Relaxed surfaces of Zn2AgInSe4 (I-4)

Miller indices refer to the conventional cell with roughly a = 5.9 Å, c = 11.6 Å. A slab's termination, or an adsorbate's site, needn't be the most stable one. Unless it was free, the lattice is the bulk crystal's, which may come from another functional.

A (102) slab (5 Ag, 5 In, 20 Se and 10 Zn atoms), relaxed in r2SCAN+rVV10 with the first 8 atoms held:
40
Lattice="5.8474 0 0 0 16.4793 0 0 0 22.8342" pbc="T T F"
Se 1.473 6.217 11.32
Se 1.6 1.994 11.427
Ag 0 4.06 11.418
Zn 0 8.18 11.418
Se 1.324 10.248 11.412
Zn 0 12.3 11.418
In 0 16.42 11.418
Se 1.451 14.261 11.514
Se 1.285 14.411 6.809
Se 1.663 10.506 7.111
Se 1.613 6.051 7.19
Se 1.564 1.863 7.33
Ag 0.523 8.325 7.771
Zn 0.434 12.442 7.806
Zn 0.354 16.297 7.798
In 0.392 4.02 8.043
Ag 2.537 14.316 9.069
Zn 2.846 6.242 9.259
In 2.952 10.286 9.31
Se 4.342 16.375 9.301
Zn 2.953 1.891 9.363
Se 4.116 4.071 9.423
Se 4.389 8.109 9.43
Se 4.464 12.422 9.407
Se 4.419 8.288 13.422
Se 4.325 12.303 13.361
Se 4.329 3.925 13.531
In 2.978 6.12 13.464
Zn 2.934 14.396 13.529
Se 4.279 16.433 13.504
Zn 2.802 1.922 13.629
Ag 2.588 10.278 13.752
Zn 0.407 4.016 14.942
Zn 0.342 8.167 15.002
In 0.463 12.211 14.98
Ag 0.533 16.388 15.047
Se 1.451 6.127 15.567
Se 1.606 2.151 15.67
Se 1.797 14.231 15.672
Se 1.316 10.056 16.037

A (110) slab (6 Ag, 6 In, 24 Se and 12 Zn atoms), relaxed in r2SCAN+rVV10:
48
Lattice="8.2694 0 0 0 11.6103 0 0 0 26.8042" pbc="T T F"
Se 5.954 3.994 6.814
Se 1.56 10.002 6.968
Zn 1.628 0.324 8.16
Zn 6.083 2.296 8.434
In 6.073 5.693 8.608
Se 4.093 0.981 8.883
Zn 1.755 8.897 8.989
Se 0.173 6.939 9.148
Se 0.065 1.782 9.33
Se 3.985 7.307 9.276
Ag 6.38 8.405 9.688
Ag 2.813 2.891 9.873
Zn 4.022 0.004 11.094
Se 6.167 4.511 11.094
Se 2.061 10.102 11.18
In 0.019 0.125 11.335
Zn 8.177 5.953 11.339
Se 6.109 10.298 11.391
Se 1.964 4.564 11.534
In 4.092 6.066 11.556
Se 3.993 1.585 13.042
Ag 6.183 2.986 13.332
Se 8.157 7.384 13.31
Zn 2.062 3.052 13.429
Zn 6.208 8.858 13.375
Se 0.113 1.579 13.494
Ag 2.087 8.791 13.472
Se 4.276 7.391 13.762
In 4.178 0.261 15.248
Se 6.306 10.369 15.27
Se 2.16 4.493 15.413
Zn 0.092 0.148 15.465
In 8.25 5.931 15.469
Se 6.209 4.297 15.625
Zn 4.248 5.809 15.71
Se 2.103 10.316 15.71
Ag 5.456 8.696 16.931
Ag 1.889 2.6 17.116
Se 4.285 1.502 17.529
Se 8.205 7.587 17.474
Se 8.096 1.134 17.656
Zn 6.514 3.092 17.815
Se 4.177 6.786 17.921
In 2.196 11.498 18.196
Zn 2.186 8.101 18.37
Zn 6.642 6.129 18.644
Se 6.71 4.197 19.836
Se 2.316 9.799 19.99

A (103) slab (8 Ag, 8 In, 32 Se and 16 Zn atoms), relaxed in r2SCAN+rVV10 with the first 22 atoms held:
64
Lattice="10.9169 0 0 3.132 11.2676 0 0 0 27.3091" pbc="T T F"
Se 3.122 0.793 11.633
Se 4.688 6.427 11.633
Zn 5.413 1.53 12.041
Zn 6.979 7.164 12.041
Se 8.425 5.256 12.519
Se 9.991 10.889 12.519
In 9.306 0.448 12.848
In 10.872 6.082 12.848
Se 1.465 4.001 13.258
Se 3.031 9.635 13.258
Ag 3.847 5 13.655
Ag 5.413 10.633 13.655
Se 5.51 3.009 13.98
Se 7.076 8.643 13.98
Zn 7.74 3.918 14.461
Zn 9.306 9.551 14.461
Se 9.341 2.099 14.86
Se 10.907 7.733 14.86
Zn 11.632 2.836 15.268
Zn 13.198 8.469 15.268
Se 2.161 0.928 15.747
Se 3.727 6.561 15.747
Se 4.109 0.088 7.469
Se 5.489 6.068 7.475
Se 9.414 5.162 7.954
Se 11.103 10.797 7.996
Ag 2.888 2.131 8.07
Zn 7.553 6.532 8.493
Zn 6.118 0.863 8.572
Se 3.738 9.481 9.147
Zn 11.218 5.755 9.243
Zn 12.997 11.214 9.29
Se 2.128 4.09 9.369
In 4.671 4.872 9.498
In 6.15 10.335 9.59
Se 6.205 2.765 10.091
Ag 8.615 3.992 10.123
Se 7.829 8.375 10.114
Ag 10.211 9.641 10.125
Se 10.138 1.81 10.796
Se 11.717 7.47 10.823
Zn 1.528 2.588 11.225
Zn 3.161 8.266 11.161
In 4.596 1.74 16.018
In 6.142 7.438 16.086
Se 7.822 5.412 16.438
Se 9.374 11.025 16.472
Ag 8.591 0.964 17.138
Ag 10.17 6.589 17.146
Se 11.724 4.366 17.207
Se 13.265 10.021 17.18
Zn 4.702 10.743 17.714
Zn 3.12 5.35 17.803
Se 4.761 3.456 18.026
Zn 7.165 3.812 18.031
Zn 8.525 9.426 18.013
Se 6.206 8.888 18.236
In 10.769 2.539 18.725
In 12.362 8.185 18.776
Ag 3.234 1.972 19.275
Se 9.883 8.019 19.337
Se 8.328 2.323 19.4
Se 1.211 0.7 19.85
Se 2.948 6.522 19.845

A (101) slab (3 Ag, 3 In, 12 Se and 6 Zn atoms), relaxed in r2SCAN+rVV10 with the first 10 atoms held:
24
Lattice="5.8474 0 0 -2.9237 6.4998 0 0 0 29.4042" pbc="T T F"
Ag 2.924 2.592 11.759
Se 4.524 0.635 12.422
In 0 5.185 13.065
Se 1.451 3.168 13.841
Zn 0 1.277 14.371
Se -1.6 5.829 15.014
Zn 2.924 3.87 15.676
Se 4.396 1.977 16.205
Ag 0 6.462 16.982
Se 1.6 4.505 17.645
Se -1.569 3.507 7.264
In 3.344 1.578 8.498
Se 1.59 5.804 8.489
Zn -0.017 4.033 8.979
Se 1.197 1.996 9.867
Zn 2.935 6.405 10.419
Se -1.401 4.589 11.012
In 0.027 2.551 18.222
Se 1.382 0.456 19.076
Zn 2.778 5.092 19.701
Se 4.137 3.056 20.168
Zn 3.278 0.799 20.466
Ag 0.09 4.214 21.361
Se 1.772 5.937 21.749
